Relaxed structures: R-3m Bi(0001) on Pm-3m ScPt3(110)

5 cells of Bi(0001) on 4 of ScPt3(110), with [10-10] along [001]; the film is strained by +1.4% and −0.6% in the plane and −0.3% along its normal. The learned potential PET-MAD placed the film on the substrate, for up to three pairs of terminations. DFT then relaxed up to 6 Å on each side of the interface, with the rest of the substrate held and the rest of the film rigid, and the same atoms of each slab alone.

The interface (Bi30Pt60Sc20), relaxed in r2SCAN+rVV10:
110
Lattice="-7.9469 0 0 -3.9734 -11.2386 0 0 0 38.4" pbc="T T F"
Sc -7.948 -8.427 6.965
Sc -3.974 -8.427 6.965
Sc -7.948 -2.807 6.965
Sc -3.974 -2.807 6.965
Pt -7.945 -5.622 7.063
Pt -3.971 -5.622 7.063
Pt -7.945 -0.003 7.063
Pt -3.971 -0.003 7.063
Pt -9.934 -9.813 8.183
Pt -5.961 -9.813 8.183
Pt -9.934 -7.045 8.182
Pt -5.96 -7.045 8.182
Pt -5.961 -4.194 8.183
Pt -1.987 -4.194 8.183
Pt -5.96 -1.426 8.182
Pt -1.987 -1.426 8.182
Pt -7.946 -8.425 9.647
Pt -3.973 -8.425 9.647
Pt -7.946 -2.806 9.647
Pt -3.973 -2.806 9.647
Sc -7.95 -11.237 9.702
Sc -3.976 -11.237 9.702
Sc -7.95 -5.618 9.702
Sc -3.977 -5.618 9.702
Pt -9.934 -9.828 11.083
Pt -5.961 -9.828 11.083
Pt -9.933 -7.029 11.084
Pt -5.96 -7.029 11.084
Pt -5.961 -4.209 11.083
Pt -1.987 -4.209 11.083
Pt -5.96 -1.41 11.084
Pt -1.986 -1.41 11.084
Sc -7.947 -8.429 12.471
Sc -3.973 -8.429 12.471
Pt -7.947 -5.619 12.471
Pt -3.973 -5.619 12.471
Sc -7.947 -2.81 12.471
Sc -3.973 -2.81 12.471
Pt -3.973 0 12.471
Pt 0 0 12.471
Pt -9.934 -9.834 13.876
Pt -5.96 -9.834 13.876
Pt -9.934 -7.024 13.876
Pt -5.96 -7.024 13.876
Pt -5.96 -4.215 13.876
Pt -1.987 -4.215 13.876
Pt -5.96 -1.405 13.876
Pt -1.987 -1.405 13.876
Sc -7.953 -11.237 15.292
Pt -7.952 -8.425 15.26
Pt -3.979 -8.432 15.259
Sc -7.944 -5.619 15.294
Sc -3.987 -5.618 15.282
Pt -7.951 -2.814 15.258
Pt -3.978 -2.802 15.264
Sc -0.005 0.001 15.285
Pt -9.945 -9.832 16.691
Pt -5.977 -9.839 16.681
Pt -9.942 -7.014 16.676
Pt -5.965 -7.03 16.69
Pt -5.965 -4.207 16.69
Pt -2.003 -4.218 16.677
Pt -5.971 -1.399 16.683
Pt -1.989 -1.404 16.693
Sc -7.968 -8.427 17.978
Sc -3.971 -8.426 17.998
Sc -7.964 -2.806 17.977
Sc -3.966 -2.805 18.004
Pt -3.983 -11.231 18.081
Pt -7.964 -5.605 18.091
Pt -3.969 -5.63 18.077
Pt -3.984 -0.004 18.099
Pt -9.959 -9.886 19.509
Pt -5.951 -9.849 19.47
Pt -9.942 -7.004 19.48
Pt -5.967 -6.984 19.469
Pt -5.914 -4.247 19.47
Pt -2.019 -4.23 19.477
Pt -5.984 -1.384 19.472
Pt -1.965 -1.345 19.509
Bi -4.004 -8.455 21.039
Bi -7.941 -8.446 20.966
Bi -7.932 -2.953 20.971
Bi -3.99 -2.603 21.056
Bi -5.682 -5.607 21.88
Bi -2.486 -5.591 21.921
Bi -10.266 -11.224 21.967
Bi -1.6 -0.055 21.962
Bi -9.562 -8.156 23.61
Bi -1.612 -3.057 23.641
Bi -8.028 -5.571 25.534
Bi -7.968 -10.039 25.646
Bi -4.036 -7.81 25.671
Bi -4.037 -3.335 25.678
Bi -7.966 -1.108 25.657
Bi -10.631 -10.071 27.265
Bi -6.658 -7.823 27.265
Bi -2.684 -5.576 27.265
Bi -6.658 -3.328 27.265
Bi -2.684 -1.08 27.265
Bi -5.293 -10.056 29.802
Bi -9.266 -7.808 29.802
Bi -5.293 -5.56 29.802
Bi -1.319 -3.313 29.802
Bi -5.293 -1.065 29.802
Bi -7.924 -10.058 31.393
Bi -3.95 -7.811 31.393
Bi -7.924 -5.563 31.393
Bi -3.95 -3.315 31.393
Bi -7.924 -1.067 31.393

The strained slab of R-3m Bi(0001) alone (Bi30), relaxed in r2SCAN+rVV10:
30
Lattice="-7.9469 0 0 -3.9734 -11.2386 0 0 0 23.04" pbc="T T F"
Bi -10.798 -10.052 6.624
Bi -6.825 -7.803 6.625
Bi -2.851 -5.556 6.625
Bi -6.824 -3.308 6.624
Bi -2.851 -1.061 6.624
Bi -5.495 -10.05 8.236
Bi -9.469 -7.803 8.237
Bi -5.495 -5.554 8.237
Bi -1.522 -3.307 8.237
Bi -5.495 -1.059 8.236
Bi -8.118 -10.045 10.705
Bi -4.145 -7.797 10.705
Bi -8.118 -5.549 10.705
Bi -4.145 -3.302 10.705
Bi -8.118 -1.054 10.705
Bi -10.759 -10.045 12.302
Bi -6.786 -7.797 12.302
Bi -2.812 -5.55 12.302
Bi -6.786 -3.302 12.302
Bi -2.812 -1.054 12.302
Bi -5.421 -10.03 14.839
Bi -9.394 -7.782 14.839
Bi -5.421 -5.535 14.839
Bi -1.447 -3.287 14.839
Bi -5.421 -1.039 14.839
Bi -8.052 -10.033 16.43
Bi -4.078 -7.785 16.43
Bi -8.052 -5.537 16.43
Bi -4.078 -3.289 16.43
Bi -8.052 -1.042 16.43

The interface (Bi30Pt60Sc20), relaxed in r2SCAN+rVV10:
110
Lattice="-7.9469 0 0 -3.9734 -11.2386 0 0 0 38.4" pbc="T T F"
Pt -9.932 -9.854 6.905
Pt -5.959 -9.854 6.905
Pt -9.931 -6.992 6.907
Pt -5.958 -6.992 6.907
Pt -5.959 -4.235 6.905
Pt -1.985 -4.235 6.905
Pt -5.958 -1.372 6.907
Pt -1.984 -1.372 6.907
Sc -7.944 -11.231 8.148
Sc -3.97 -11.231 8.148
Sc -7.944 -5.612 8.148
Sc -3.97 -5.612 8.148
Pt -7.944 -8.422 8.216
Pt -3.971 -8.422 8.216
Pt -7.944 -2.803 8.216
Pt -3.971 -2.803 8.216
Pt -9.932 -9.828 9.626
Pt -5.959 -9.828 9.626
Pt -9.933 -7.025 9.628
Pt -5.959 -7.025 9.628
Pt -5.959 -4.209 9.626
Pt -1.986 -4.209 9.626
Pt -5.959 -1.406 9.628
Pt -1.986 -1.406 9.628
Pt -7.946 -11.236 10.998
Pt -3.973 -11.236 10.998
Sc -7.945 -8.427 10.996
Sc -3.972 -8.427 10.996
Pt -7.946 -5.616 10.998
Pt -3.973 -5.616 10.998
Sc -7.945 -2.808 10.996
Sc -3.972 -2.808 10.996
Pt -9.934 -9.834 12.381
Pt -5.96 -9.834 12.381
Pt -9.934 -7.024 12.381
Pt -5.96 -7.024 12.381
Pt -5.96 -4.215 12.381
Pt -1.987 -4.215 12.381
Pt -5.96 -1.405 12.381
Pt -1.987 -1.405 12.381
Pt -7.947 -8.429 13.786
Pt -3.973 -8.429 13.786
Sc -7.947 -5.619 13.786
Sc -3.973 -5.619 13.786
Pt -7.947 -2.81 13.786
Pt -3.973 -2.81 13.786
Sc -3.973 0 13.786
Sc 0 0 13.786
Pt -9.93 -9.847 15.17
Pt -5.959 -9.839 15.184
Pt -9.935 -7.017 15.176
Pt -5.956 -7.011 15.176
Pt -5.957 -4.23 15.181
Pt -1.99 -4.235 15.174
Pt -5.96 -1.4 15.165
Pt -1.982 -1.395 15.176
Sc -7.94 -8.428 16.538
Sc -7.961 -2.822 16.535
Sc -3.959 -2.821 16.535
Sc -3.982 -8.432 16.556
Pt -7.949 -5.627 16.63
Pt -3.972 -5.624 16.638
Pt -7.946 -0.013 16.62
Pt -3.963 -0.014 16.612
Pt -9.951 -9.858 18
Pt -5.942 -9.882 18.023
Pt -9.954 -6.999 18.03
Pt -5.96 -4.256 18.033
Pt -1.983 -4.246 18.044
Pt -5.954 -1.421 17.975
Pt -1.982 -1.387 18.042
Pt -5.95 -7.007 18.053
Pt -7.971 -8.419 19.246
Pt -3.95 -8.424 19.333
Pt -7.923 -2.817 19.281
Pt -3.963 -2.847 19.295
Sc -4.1 -0.037 19.344
Sc -7.966 -5.635 19.413
Sc -7.818 -0.021 19.425
Sc -4.014 -5.641 19.468
Bi -5.997 -9.287 20.862
Bi -9.908 -8.113 21.148
Bi -5.932 -2.829 21.113
Bi -1.952 -2.597 21.073
Bi -9.499 -11.203 22.218
Bi -5.878 -6.251 22.223
Bi -9.121 -5.327 22.512
Bi -0.481 -0.074 22.894
Bi -3.985 -4.262 23.393
Bi -4.108 -8.341 23.735
Bi -6.673 -8.401 25.785
Bi -6.727 -3.91 25.796
Bi -2.761 -1.661 25.826
Bi -10.709 -10.632 25.884
Bi -2.785 -6.138 25.853
Bi -5.408 -10.647 27.449
Bi -9.382 -8.4 27.449
Bi -5.408 -6.152 27.449
Bi -1.435 -3.904 27.449
Bi -5.408 -1.656 27.449
Bi -8.017 -10.632 29.987
Bi -4.043 -8.384 29.987
Bi -8.017 -6.137 29.987
Bi -4.043 -3.889 29.987
Bi -8.017 -1.641 29.987
Bi -10.648 -10.635 31.578
Bi -6.674 -8.387 31.578
Bi -2.701 -6.139 31.578
Bi -6.675 -3.891 31.578
Bi -2.701 -1.644 31.578
